Relaxed structures: Pmn21 AgCd2GaS4(100) on I41/amd TbVO4(100)

1 cell of AgCd2GaS4(100) on 1 of TbVO4(100), with [001] along [001]; the film is strained by +3.3% and −4.8% in the plane and +0.7% along its normal. The learned potential PET-MAD placed the film on the substrate, for up to three pairs of terminations. DFT then relaxed up to 6 Å on each side of the interface, with the rest of the substrate held and the rest of the film rigid, and the same atoms of each slab alone.

The interface (6 Ag, 12 Cd, 6 Ga, 48 O, 24 S, 12 Tb and 12 V atoms), relaxed in r2SCAN+rVV10:
120
Lattice="6.2928 0 0 0 7.1275 0 0 0 60.48" pbc="T T F"
O 5.886 0 7.758
O 5.13 3.56 7.757
O 3.586 1.299 8.891
O 1.139 2.259 8.89
V 6.288 3.562 8.942
O 1.138 4.865 8.885
O 3.589 5.822 8.888
V 4.729 7.125 8.945
Tb 3.191 3.56 9.079
Tb 1.532 7.125 9.078
O 5.225 3.563 10.319
O 5.793 7.122 10.321
O 2.68 3.564 11.252
O 2.043 7.124 11.253
Tb 4.731 3.563 12.541
Tb 6.285 7.127 12.543
V 3.149 0 12.562
O 4.236 1.311 12.567
O 0.488 2.252 12.567
V 1.573 3.563 12.561
O 0.484 4.873 12.568
O 4.236 5.816 12.572
O 2.053 0 13.864
O 2.667 3.564 13.864
O 5.813 0 14.799
O 5.199 3.564 14.799
Tb 1.573 0 16.113
V 4.72 0 16.113
O 3.626 1.314 16.113
O 1.093 2.249 16.113
V 0 3.564 16.113
Tb 3.146 3.564 16.113
O 1.093 4.878 16.113
O 3.626 5.813 16.113
O 5.813 0 17.427
O 5.199 3.564 17.427
O 2.053 0 18.362
O 2.667 3.564 18.362
Tb 0 0 19.677
V 3.146 0 19.677
O 4.24 1.314 19.677
O 0.48 2.249 19.677
V 1.573 3.564 19.677
Tb 4.72 3.564 19.677
O 0.48 4.878 19.677
O 4.24 5.813 19.677
O 2.053 0 20.991
O 2.667 3.564 20.991
O 5.813 0 21.926
O 5.199 3.564 21.926
V 0 3.57 23.231
O 1.094 4.869 23.188
O 3.63 5.817 23.206
Tb 1.577 7.121 23.239
V 4.728 7.118 23.244
O 3.641 1.31 23.277
O 1.08 2.251 23.26
Tb 3.138 3.567 23.255
O 5.192 3.626 24.543
O 5.827 7.058 24.55
O 2.644 3.682 25.492
O 2.042 6.971 25.471
O 4.283 1.274 26.562
O 0.468 2.244 26.721
Tb 4.726 3.533 26.729
V 3.185 7.111 26.738
Tb 0.043 7.107 26.816
V 1.619 3.517 26.87
O 4.283 5.794 26.915
O 0.495 4.829 27.135
O 2.121 0.197 28.038
O 2.795 3.27 28.027
S 5.529 0.713 29.531
Cd 3.091 0.575 30.072
S 2.364 5.261 30.307
Cd 6.253 5.753 30.582
Ag 6.03 1.474 31.93
S 2.289 1.931 32.02
S 5.291 3.979 32.014
Ga 3.016 4.115 32.099
Cd 2.981 0.455 33.951
S 2.378 5.11 34.038
S 5.519 0.366 34.183
Cd 6.139 5.001 34.167
S 2.145 1.405 36.124
Ga 6.178 1.403 36.124
S 5.469 3.588 36.127
Ag 2.936 3.822 36.122
S 5.533 0.316 38.027
Cd 6.162 4.978 38.118
Cd 3.015 0.361 38.233
S 2.388 5.02 38.322
Ag 6.079 1.513 40.221
S 2.321 1.751 40.222
Ga 3.035 3.934 40.223
S 5.293 3.93 40.224
S 2.385 5.023 42.121
Cd 3.015 0.36 42.21
Cd 6.16 4.978 42.329
S 5.532 0.317 42.415
S 2.145 1.405 44.316
Ga 6.178 1.403 44.317
S 5.469 3.588 44.32
Ag 2.936 3.822 44.315
S 5.533 0.316 46.219
Cd 6.162 4.978 46.311
Cd 3.015 0.361 46.426
S 2.388 5.02 46.515
Ag 6.115 1.594 48.318
S 2.369 1.751 48.436
Ga 3.05 3.941 48.406
S 5.312 3.982 48.444
S 2.382 5.01 50.301
Cd 2.966 0.375 50.514
S 5.514 0.363 50.507
Cd 6.147 5.016 50.617
Ag 3.09 3.25 51.943
Ga 0.14 1.762 51.994
S 5.499 3.634 52.604
S 2.085 1.133 52.75

The strained slab of Pmn21 AgCd2GaS4(100) alone (6 Ag, 12 Cd, 6 Ga and 24 S atoms), relaxed in r2SCAN+rVV10:
48
Lattice="6.2928 0 0 0 7.1275 0 0 0 38.4" pbc="T T F"
S 5.647 0.538 7.6
S 2.477 5.009 8.184
Cd 3.414 0.201 8.498
Cd 0.065 5.554 8.538
Ag 6.053 1.287 9.964
S 2.318 1.785 10.104
S 5.384 3.846 10.074
Ga 3.113 3.951 10.075
S 2.44 5.019 11.992
Cd 3.04 0.364 12.063
Cd 6.198 4.935 12.188
S 5.573 0.292 12.264
S 2.18 1.385 14.173
Ga 6.214 1.382 14.174
S 5.505 3.567 14.176
Ag 2.972 3.802 14.172
S 5.569 0.295 16.076
Cd 6.197 4.958 16.167
Cd 3.05 0.341 16.282
S 2.424 4.999 16.372
Ag 6.114 1.492 18.271
S 2.357 1.73 18.271
Ga 3.07 3.913 18.272
S 5.329 3.91 18.273
S 2.42 5.003 20.171
Cd 3.05 0.34 20.259
Cd 6.195 4.957 20.378
S 5.567 0.297 20.464
S 2.18 1.385 22.366
Ga 6.214 1.382 22.366
S 5.505 3.567 22.369
Ag 2.972 3.802 22.364
S 5.569 0.295 24.269
Cd 6.197 4.958 24.36
Cd 3.05 0.341 24.475
S 2.424 4.999 24.564
Ag 6.15 1.573 26.368
S 2.405 1.73 26.485
Ga 3.086 3.921 26.455
S 5.348 3.962 26.494
S 2.418 4.99 28.35
S 5.55 0.343 28.556
Cd 3.001 0.355 28.564
Cd 6.183 4.995 28.667
Ga 0.175 1.742 30.044
Ag 3.126 3.229 29.992
S 5.534 3.613 30.654
S 2.12 1.112 30.8

The interface (6 Ag, 12 Cd, 6 Ga, 48 O, 24 S, 12 Tb and 12 V atoms), relaxed in r2SCAN+rVV10:
120
Lattice="6.2928 0 0 0 7.1275 0 0 0 60.48" pbc="T T F"
O 5.886 0 7.695
O 5.13 3.56 7.694
O 3.586 1.299 8.828
O 1.139 2.259 8.827
O 1.138 4.865 8.822
O 3.589 5.822 8.825
V 6.288 3.562 8.879
V 4.729 7.125 8.881
Tb 3.191 3.56 9.016
Tb 1.532 7.125 9.015
O 5.225 3.563 10.256
O 5.793 7.122 10.257
O 2.68 3.564 11.188
O 2.043 7.124 11.19
V 3.149 0 12.498
O 4.236 1.311 12.504
O 0.488 2.252 12.504
V 1.573 3.563 12.497
Tb 4.731 3.563 12.477
O 0.484 4.873 12.505
O 4.236 5.816 12.509
Tb 6.285 7.127 12.48
O 2.053 0 13.8
O 2.667 3.564 13.8
O 5.813 0 14.735
O 5.199 3.564 14.735
Tb 1.573 0 16.05
V 4.72 0 16.05
O 3.626 1.314 16.05
O 1.093 2.249 16.05
V 0 3.564 16.05
Tb 3.146 3.564 16.05
O 1.093 4.878 16.05
O 3.626 5.813 16.05
O 5.813 0 17.364
O 5.199 3.564 17.364
O 2.053 0 18.299
O 2.667 3.564 18.299
Tb 0 0 19.614
V 3.146 0 19.614
O 4.24 1.314 19.614
O 0.48 2.249 19.614
V 1.573 3.564 19.614
Tb 4.72 3.564 19.614
O 0.48 4.878 19.614
O 4.24 5.813 19.614
O 2.053 0 20.928
O 2.667 3.564 20.928
O 5.813 0 21.863
O 5.199 3.564 21.863
O 3.624 1.311 23.119
Tb 1.572 0.002 23.168
V 4.713 0.007 23.161
O 1.089 2.258 23.159
Tb 3.13 3.558 23.195
V 6.278 3.554 23.184
O 1.074 4.87 23.221
O 3.637 5.811 23.181
O 5.816 0.058 24.471
O 5.175 3.498 24.493
O 2.078 0.101 25.373
O 2.672 3.466 25.482
O 0.448 4.842 26.573
O 4.29 5.806 26.645
Tb 0.02 7.115 26.646
Tb 4.72 3.545 26.748
V 3.132 7.082 26.735
V 1.569 3.585 26.783
O 0.5 2.252 26.893
O 4.249 1.282 26.954
O 1.96 6.841 27.883
O 2.657 3.826 28.093
S 5.36 4.003 29.562
S 2.473 1.498 30.003
Ga 3.189 3.56 29.983
Ag 0.071 1.905 30.43
S 2.448 4.868 31.684
Cd 6.225 4.759 31.868
Cd 3.116 0.172 31.951
S 5.637 0.124 32.072
S 5.547 3.382 33.899
Ag 2.992 3.71 33.881
Ga 6.274 1.198 33.974
S 2.234 1.279 34.018
S 5.599 0.095 35.846
Cd 6.228 4.757 35.937
Cd 3.081 0.14 36.052
S 2.454 4.799 36.141
Ag 6.145 1.292 38.041
S 2.387 1.53 38.041
Ga 3.101 3.713 38.042
S 5.36 3.71 38.043
S 2.451 4.802 39.94
Cd 3.081 0.139 40.029
Cd 6.226 4.757 40.148
S 5.598 0.096 40.234
S 2.211 1.185 42.136
Ga 6.245 1.182 42.136
S 5.536 3.367 42.139
Ag 3.002 3.601 42.134
S 5.599 0.095 44.038
Cd 6.228 4.757 44.13
Cd 3.081 0.14 44.245
S 2.454 4.799 44.334
Ag 6.145 1.292 46.233
S 2.387 1.53 46.233
Ga 3.101 3.713 46.235
S 5.36 3.71 46.235
S 2.456 4.802 48.143
Cd 3.085 0.158 48.216
Cd 6.217 4.729 48.347
S 5.619 0.077 48.414
Ga 6.29 1.146 50.332
S 2.269 1.254 50.327
S 5.495 3.313 50.311
Ag 2.938 3.809 50.445
Cd 0.299 4.896 51.915
Cd 3.245 6.677 51.863
S 5.657 0.089 52.225
S 2.535 4.565 52.806

The strained slab of Pmn21 AgCd2GaS4(100) alone (6 Ag, 12 Cd, 6 Ga and 24 S atoms), relaxed in r2SCAN+rVV10:
48
Lattice="6.2928 0 0 0 7.1275 0 0 0 38.4" pbc="T T F"
S 5.329 3.957 7.603
S 2.453 1.463 7.749
Ag 0.044 1.841 8.408
Ga 3.385 3.336 8.365
Cd 3.099 0.081 9.736
Cd 6.213 4.718 9.837
S 2.466 4.734 9.85
S 5.626 0.083 10.051
S 2.259 1.112 11.907
Ga 6.29 1.151 11.948
S 5.614 3.343 11.914
Ag 3.071 3.492 12.039
S 5.625 0.071 13.837
Cd 6.253 4.734 13.928
Cd 3.106 0.117 14.043
S 2.479 4.776 14.133
Ag 6.17 1.269 16.032
S 2.412 1.507 16.032
Ga 3.126 3.69 16.033
S 5.385 3.687 16.034
S 2.476 4.779 17.931
Cd 3.106 0.116 18.02
Cd 6.251 4.734 18.139
S 5.623 0.073 18.225
S 2.236 1.161 20.127
Ga 6.27 1.159 20.127
S 5.561 3.344 20.13
Ag 3.027 3.578 20.125
S 5.625 0.071 22.03
Cd 6.253 4.734 22.121
Cd 3.106 0.117 22.236
S 2.479 4.776 22.325
Ag 6.17 1.269 24.224
S 2.412 1.507 24.224
Ga 3.126 3.69 24.226
S 5.385 3.687 24.227
S 2.482 4.779 26.134
Cd 3.111 0.135 26.207
Cd 6.242 4.706 26.338
S 5.644 0.054 26.405
Ga 0.022 1.123 28.323
S 2.294 1.231 28.319
S 5.521 3.289 28.302
Ag 2.963 3.785 28.436
Cd 0.324 4.873 29.907
Cd 3.27 6.654 29.854
S 5.683 0.066 30.216
S 2.56 4.542 30.797
